Relaxed surfaces of S10SiCu2B2Pt4 (Pmna)

Miller indices refer to the conventional cell with roughly a = 52.7 Å, b = 5.0 Å, c = 4.9 Å. A slab's termination, or an adsorbate's site, needn't be the most stable one. Unless it was free, the lattice is the bulk crystal's, which may come from another functional.

A (100) slab (8 B, 8 Cu, 16 Pt, 40 S and 4 Si atoms), relaxed in r2SCAN with the first 64 atoms held:
76
Lattice="4.9514 0 0 0 5.0199 0 0 0 66.9168" pbc="T T F"
S 1.093 1.109 12.257
S 3.858 3.911 12.257
Cu 2.476 2.51 13.334
B 0 0 13.436
S 3.696 1.026 14.537
S 1.256 3.994 14.537
Cu 0 2.51 15.647
B 2.476 0 15.681
S 1.374 1.177 16.781
S 3.578 3.842 16.781
Pt 0 0 18.301
Pt 2.476 2.51 18.334
S 1.253 1.227 19.822
S 3.699 3.793 19.822
Pt 0 2.51 21.325
Pt 2.476 0 21.351
S 1.238 1.263 22.858
S 3.714 3.757 22.858
Pt 0 0 24.365
Pt 2.476 2.51 24.39
S 1.223 1.227 25.894
S 3.728 3.793 25.894
Pt 2.476 0 27.414
Pt 0 2.51 27.382
S 1.102 1.177 28.935
S 3.849 3.842 28.935
B 0 0 30.034
Cu 2.476 2.51 30.069
S 3.731 1.026 31.179
S 1.22 3.994 31.179
B 2.476 0 32.28
Cu 0 2.51 32.382
S 1.383 1.109 33.458
S 3.569 3.911 33.458
Si 2.476 2.51 34.654
S 3.709 1.456 36.032
S 1.243 3.564 36.032
Si 2.476 2.51 37.41
S 1.383 1.109 38.606
S 3.569 3.911 38.606
Cu 0 2.51 39.682
B 2.476 0 39.784
S 3.731 1.026 40.885
S 1.22 3.994 40.885
B 0 0 42.03
Cu 2.476 2.51 41.995
S 1.102 1.177 43.13
S 3.849 3.842 43.13
Pt 2.476 0 44.65
Pt 0 2.51 44.682
S 1.223 1.227 46.17
S 3.728 3.793 46.17
Pt 0 0 47.699
Pt 2.476 2.51 47.674
S 1.238 1.263 49.206
S 3.714 3.757 49.206
Pt 2.476 0 50.714
Pt 0 2.51 50.739
S 1.253 1.227 52.243
S 3.699 3.793 52.243
Pt 2.476 2.51 53.73
Pt 0 0 53.763
S 1.374 1.177 55.283
S 3.578 3.842 55.283
S 4.266 3.065 6.475
Si 4.643 2.726 8.334
S 1.124 3.599 9.625
S 3.67 1.449 9.718
Si 4.942 2.499 11.065
B 2.493 5.016 56.351
Cu 0.019 2.539 56.497
S 3.577 1.087 57.541
S 1.269 4.083 57.58
B 0.2 0.442 58.434
Cu 1.831 2.13 58.611
S 0.505 1.076 60.028

A (100) slab (8 B, 8 Cu, 16 Pt, 40 S and 4 Si atoms), relaxed in r2SCAN:
76
Lattice="4.9514 0 0 0 5.0199 0 0 0 66.9168" pbc="T T F"
S 1.276 3.224 6.943
Si 0.518 2.785 8.672
S 1.08 0.984 9.642
S 3.928 3.868 9.699
Cu 2.395 2.484 10.647
B 4.915 0 10.9
S 3.671 1.048 11.959
S 1.258 3.986 11.971
Cu 0.003 2.502 13.079
B 2.475 5.018 13.109
S 1.371 1.17 14.21
S 3.583 3.843 14.207
Pt 0 5.017 15.731
Pt 2.474 2.509 15.759
S 1.252 1.228 17.249
S 3.696 3.791 17.249
Pt 2.475 0 18.778
Pt 4.95 2.509 18.753
S 1.238 1.263 20.285
S 3.713 3.757 20.285
Pt 0 0 21.792
Pt 2.475 2.51 21.818
S 1.223 1.227 23.322
S 3.728 3.793 23.322
Pt 2.476 0 24.842
Pt 0 2.51 24.809
S 1.102 1.178 26.362
S 3.849 3.842 26.362
B 0 0 27.461
Cu 2.476 2.51 27.497
S 3.731 1.026 28.606
S 1.22 3.994 28.606
B 2.476 0 29.708
Cu 0 2.51 29.807
S 1.382 1.109 30.885
S 3.569 3.91 30.885
Si 2.476 2.51 32.08
S 3.708 1.456 33.458
S 1.243 3.564 33.458
Si 2.476 2.51 34.837
S 1.382 1.109 36.032
S 3.569 3.91 36.032
Cu 0 2.51 37.11
B 2.476 0 37.209
S 3.731 1.026 38.311
S 1.22 3.994 38.311
Cu 2.476 2.51 39.42
B 0 0 39.456
S 1.102 1.178 40.555
S 3.849 3.842 40.555
Pt 2.476 0 42.075
Pt 0 2.51 42.108
S 1.223 1.227 43.595
S 3.729 3.793 43.595
Pt 0 0 45.124
Pt 2.476 2.51 45.099
S 1.239 1.263 46.632
S 3.714 3.756 46.632
Pt 2.476 0 48.139
Pt 0.001 2.51 48.164
S 1.255 1.229 49.668
S 3.699 3.792 49.668
Pt 0 0.003 51.186
Pt 2.477 2.511 51.158
S 1.369 1.177 52.71
S 3.581 3.85 52.706
B 2.476 0.002 53.807
Cu 4.948 2.518 53.838
S 3.693 1.033 54.946
S 1.28 3.971 54.958
B 0.037 0 56.017
Cu 2.556 2.536 56.269
S 1.024 1.152 57.218
S 3.871 4.036 57.275
Si 4.434 2.235 58.245
S 3.675 1.795 59.974

A (100) slab (8 B, 8 Cu, 16 Pt, 40 S and 4 Si atoms), relaxed in r2SCAN with the first 62 atoms held:
76
Lattice="4.9514 0 0 0 5.0199 0 0 0 65.5385" pbc="T T F"
S 3.696 1.026 11.963
S 1.256 3.994 11.963
B 2.476 0 13.108
Cu 0 2.51 13.073
S 1.374 1.177 14.208
S 3.578 3.842 14.208
Pt 0 0 15.728
Pt 2.476 2.51 15.76
S 1.253 1.227 17.248
S 3.699 3.793 17.248
Pt 2.476 0 18.777
Pt 0 2.51 18.752
S 1.238 1.263 20.284
S 3.714 3.757 20.284
Pt 0 0 21.792
Pt 2.476 2.51 21.817
S 1.223 1.227 23.32
S 3.728 3.793 23.32
Pt 2.476 0 24.841
Pt 0 2.51 24.808
S 1.102 1.177 26.361
S 3.849 3.842 26.361
B 0 0 27.461
Cu 2.476 2.51 27.495
S 3.731 1.026 28.605
S 1.22 3.994 28.605
B 2.476 0 29.706
Cu 0 2.51 29.808
S 1.383 1.109 30.885
S 3.569 3.911 30.885
Si 2.476 2.51 32.08
S 3.709 1.456 33.458
S 1.243 3.564 33.458
Si 2.476 2.51 34.837
S 1.383 1.109 36.032
S 3.569 3.911 36.032
Cu 0 2.51 37.109
B 2.476 0 37.21
S 3.731 1.026 38.312
S 1.22 3.994 38.312
Cu 2.476 2.51 39.421
B 0 0 39.456
S 1.102 1.177 40.556
S 3.849 3.842 40.556
Pt 2.476 0 42.076
Pt 0 2.51 42.109
S 1.223 1.227 43.596
S 3.728 3.793 43.596
Pt 0 0 45.125
Pt 2.476 2.51 45.1
S 1.238 1.263 46.633
S 3.714 3.757 46.633
Pt 2.476 0 48.14
Pt 0 2.51 48.165
S 1.253 1.227 49.669
S 3.699 3.793 49.669
Pt 0 0 51.189
Pt 2.476 2.51 51.157
S 1.374 1.177 52.709
S 3.578 3.842 52.709
B 2.476 0 53.809
Cu 0 2.51 53.844
S 3.273 1.827 7.232
S 1.682 3.193 7.233
Si 0.001 2.51 8.502
S 1.066 1.079 9.683
S 3.886 3.942 9.682
Cu 2.476 2.51 10.758
B 0 0 10.867
S 3.681 1.035 54.944
S 1.283 3.965 54.964
B 0.036 0.009 56.019
Cu 2.521 2.555 56.334
S 0.94 1.191 57.21
S 3.905 4.029 57.291
Si 4.111 2.08 58.239
